Relaxed crystal structures

NiGeF6 (R-3), relaxed in r2SCAN:
{"group": "R-3", "cell": {"a": 4.905, "c": 13.181}, "sites": [["Ni", "3a", 0, 0, 0], ["Ge", "3b", 0, 0, 0.5], ["F", "18f", 0.0205, 0.3813, 0.2456]]}

PbPdBr6 (C2/c), relaxed in r2SCAN:
{"group": "C2/c", "cell": {"a": 11.073, "b": 8.218, "c": 10.744, "beta": 89.79}, "sites": [["Pb", "4e", 0, 0.0101, 0.25], ["Pd", "4c", 0.25, 0.25, 0], ["Br", "8f", 0.0625, 0.3319, 0.1112], ["Br", "8f", 0.1513, 0.3045, 0.7977], ["Br", "8f", 0.1736, 0.0358, 0.4966]]}
